Relaxed structures: P63/mmc MoTe2(0001) on I4/mcm KN3(100)

4 cells of MoTe2(0001) on 1 of KN3(100), with [1-100] along [010]; the film is strained by −1.4% and −2.6% in the plane and +1.6% along its normal. The learned potential PET-MAD placed the film on the substrate, for up to three pairs of terminations. DFT then relaxed up to 6 Å on each side of the interface, with the rest of the substrate held and the rest of the film rigid, and the same atoms of each slab alone.

The interface (12 K, 16 Mo, 36 N and 32 Te atoms), relaxed in r2SCAN+rVV10:
96
Lattice="6.0584 0 0 0 6.9073 0 0 0 57.6" pbc="T T F"
N 5.067 3.446 6.511
N 0.988 6.896 6.509
N 5.993 3.447 7.22
N 0.066 6.902 7.222
K 3.026 1.721 7.302
K 3.034 5.177 7.304
N 0.872 3.45 7.944
N 5.19 0.001 7.951
N 3.859 3.45 9.456
N 2.199 6.902 9.456
K 0 1.726 10.212
K 6.057 5.18 10.211
N 3.019 3.453 10.277
N 3.041 6.906 10.275
N 3.884 0.002 11.092
N 2.177 3.456 11.095
N 0.836 0 12.454
N 5.223 3.454 12.454
N 0 0 13.289
K 3.029 1.727 13.289
N 0 3.454 13.289
K 3.029 5.18 13.289
N 5.223 0 14.125
N 0.836 3.454 14.125
N 2.193 0 15.483
N 3.865 3.454 15.483
N 3.029 0 16.319
K 0 1.727 16.319
N 3.029 3.454 16.319
K 0 5.18 16.319
N 3.865 0 17.154
N 2.193 3.454 17.154
N 0.857 -0.001 18.504
N 5.194 3.453 18.501
N 6.041 3.453 19.316
N 0.01 6.907 19.319
K 3.025 1.726 19.388
K 3.026 5.18 19.388
N 0.829 3.454 20.133
N 5.222 6.906 20.136
N 3.927 3.454 21.643
N 2.131 6.906 21.652
K 6.055 1.725 22.319
N 2.974 3.451 22.346
K 0 5.178 22.323
N 3.084 6.905 22.355
N 2.032 3.448 23.036
N 4.026 6.904 23.045
Te 0.076 -0.001 25.936
Te 3.085 1.731 25.924
Te 0.053 3.453 25.933
Te 3.085 5.174 25.924
Mo 5.097 1.725 27.745
Mo 2.075 3.452 27.746
Mo 5.097 5.18 27.745
Mo 2.087 6.906 27.749
Te 3.091 1.728 29.572
Te 0.058 3.453 29.563
Te 3.091 5.178 29.571
Te 0.062 6.906 29.562
Te 2.072 0.001 33.101
Te 5.101 1.728 33.101
Te 2.072 3.454 33.101
Te 5.101 5.181 33.101
Mo 0.056 0 34.921
Mo 3.085 1.727 34.921
Mo 0.056 3.454 34.921
Mo 3.085 5.18 34.921
Te 2.071 0.001 36.742
Te 5.1 1.728 36.742
Te 2.071 3.454 36.742
Te 5.1 5.181 36.742
Te 0.053 0.002 40.335
Te 3.083 1.729 40.335
Te 0.053 3.456 40.335
Te 3.083 5.183 40.335
Mo 2.069 0.002 42.155
Mo 5.098 1.729 42.155
Mo 2.069 3.456 42.155
Mo 5.098 5.183 42.155
Te 0.055 0.001 43.976
Te 3.084 1.728 43.976
Te 0.055 3.454 43.976
Te 3.084 5.181 43.976
Te 5.091 1.722 47.487
Te 2.062 3.449 47.487
Te 5.091 5.176 47.487
Te 2.062 6.903 47.487
Mo 3.074 1.722 49.307
Mo 0.044 3.449 49.307
Mo 3.074 5.176 49.307
Mo 0.044 6.903 49.307
Te 5.091 1.722 51.12
Te 2.062 3.449 51.12
Te 5.091 5.176 51.12
Te 2.062 6.903 51.12

The slab of I4/mcm KN3(100) alone (12 K and 36 N atoms), relaxed in r2SCAN+rVV10:
48
Lattice="6.0584 0 0 0 6.9073 0 0 0 30.24" pbc="T T F"
N 5.067 3.446 6.825
N 0.988 6.896 6.823
N 5.993 3.447 7.534
N 0.066 6.902 7.536
K 3.026 1.721 7.616
K 3.034 5.177 7.618
N 5.19 0.001 8.265
N 0.872 3.45 8.258
N 3.859 3.45 9.77
N 2.199 6.902 9.77
K 0 1.726 10.526
K 6.057 5.18 10.525
N 3.019 3.453 10.591
N 3.041 6.906 10.589
N 3.884 0.002 11.406
N 2.177 3.456 11.409
N 0.836 0 12.768
N 5.223 3.454 12.768
N 0 0 13.603
K 3.029 1.727 13.603
N 0 3.454 13.603
K 3.029 5.18 13.603
N 5.223 0 14.439
N 0.836 3.454 14.439
N 2.193 0 15.797
N 3.865 3.454 15.797
N 3.029 0 16.633
K 0 1.727 16.633
N 3.029 3.454 16.633
K 0 5.18 16.633
N 3.865 0 17.468
N 2.193 3.454 17.468
N 5.197 3.453 18.816
N 0.861 6.907 18.815
N 6.043 3.452 19.633
N 0.015 6.906 19.632
K 3.029 1.726 19.706
K 3.029 5.179 19.706
N 0.829 3.451 20.452
N 5.229 6.906 20.452
N 3.89 3.451 21.982
N 2.168 6.905 21.98
K 0 1.724 22.601
K 0 5.178 22.599
N 2.952 3.451 22.709
N 3.106 6.904 22.707
N 2.025 3.451 23.417
N 4.033 6.903 23.415

The strained slab of P63/mmc MoTe2(0001) alone (16 Mo and 32 Te atoms), relaxed in r2SCAN+rVV10:
48
Lattice="6.0584 0 0 0 6.9073 0 0 0 38.4" pbc="T T F"
Te 3.074 1.725 6.622
Te 0.044 3.452 6.622
Te 3.074 5.179 6.622
Te 0.045 6.905 6.622
Mo 2.058 0 8.437
Mo 5.087 1.727 8.437
Mo 2.058 3.454 8.437
Mo 5.087 5.181 8.437
Te 0.043 0 10.256
Te 3.073 1.726 10.256
Te 0.043 3.453 10.256
Te 3.072 5.18 10.256
Te 5.074 1.723 13.759
Te 2.045 3.45 13.759
Te 5.074 5.176 13.759
Te 2.045 6.903 13.759
Mo 3.058 1.722 15.579
Mo 0.029 3.449 15.579
Mo 3.058 5.175 15.579
Mo 0.029 6.902 15.579
Te 5.073 1.723 17.4
Te 2.044 3.449 17.4
Te 5.073 5.176 17.4
Te 2.044 6.903 17.4
Te 3.055 1.724 20.993
Te 0.026 3.451 20.993
Te 3.055 5.178 20.993
Te 0.026 6.905 20.993
Mo 5.071 1.724 22.813
Mo 2.042 3.451 22.813
Mo 5.071 5.178 22.813
Mo 2.042 6.905 22.813
Te 3.057 1.723 24.634
Te 0.027 3.45 24.634
Te 3.057 5.176 24.634
Te 0.027 6.903 24.634
Te 5.064 1.717 28.145
Te 2.034 3.444 28.145
Te 5.064 5.171 28.145
Te 2.034 6.898 28.145
Mo 3.047 1.717 29.965
Mo 0.017 3.444 29.965
Mo 3.047 5.171 29.965
Mo 0.017 6.898 29.965
Te 5.064 1.717 31.778
Te 2.035 3.444 31.778
Te 5.064 5.171 31.778
Te 2.035 6.898 31.778
